Relaxed crystal structures

Sn6Se5 (C2/m), relaxed in r2SCAN+rVV10:
{"group": "C2/m", "cell": {"a": 7.021, "b": 13.026, "c": 6.978, "beta": 112.84}, "sites": [["Sn", "4i", 0.2741, 0, 0.7609], ["Sn", "8j", 0.2132, 0.3481, 0.7319], ["Se", "2a", 0, 0, 0], ["Se", "4g", 0, 0.2909, 0], ["Se", "4h", 0, 0.1499, 0.5]]}

Sn6Te5 (C2/m), relaxed in r2SCAN+rVV10:
{"group": "C2/m", "cell": {"a": 7.261, "b": 13.559, "c": 7.504, "beta": 112.44}, "sites": [["Sn", "4i", 0.2885, 0, 0.7638], ["Sn", "8j", 0.2063, 0.3502, 0.7227], ["Te", "2a", 0, 0, 0], ["Te", "4g", 0, 0.2993, 0], ["Te", "4h", 0, 0.1543, 0.5]]}

Pb6Te5 (C2/m), relaxed in r2SCAN+rVV10:
{"group": "C2/m", "cell": {"a": 7.724, "b": 13.41, "c": 7.834, "beta": 109.3}, "sites": [["Pb", "4i", 0.2679, 0, 0.7581], ["Pb", "8j", 0.2254, 0.3463, 0.7284], ["Te", "2a", 0, 0, 0], ["Te", "4g", 0, 0.3201, 0], ["Te", "4h", 0, 0.1645, 0.5]]}

Pb6Te5 (C2/m), no spin, relaxed in r2SCAN+rVV10:
{"group": "C2/m", "cell": {"a": 7.724, "b": 13.41, "c": 7.834, "beta": 109.3}, "sites": [["Pb", "4i", 0.2679, 0, 0.7581], ["Pb", "8j", 0.2254, 0.3463, 0.7284], ["Te", "2a", 0, 0, 0], ["Te", "4g", 0, 0.3201, 0], ["Te", "4h", 0, 0.1645, 0.5]]}

Sn6S5 (C2/m), relaxed in r2SCAN+rVV10:
{"group": "C2/m", "cell": {"a": 6.997, "b": 12.68, "c": 6.55, "beta": 112.47}, "sites": [["Sn", "4i", 0.2614, 0, 0.7539], ["Sn", "8j", 0.2206, 0.3489, 0.7391], ["S", "2a", 0, 0, 0], ["S", "4g", 0, 0.2826, 0], ["S", "4h", 0, 0.1449, 0.5]]}
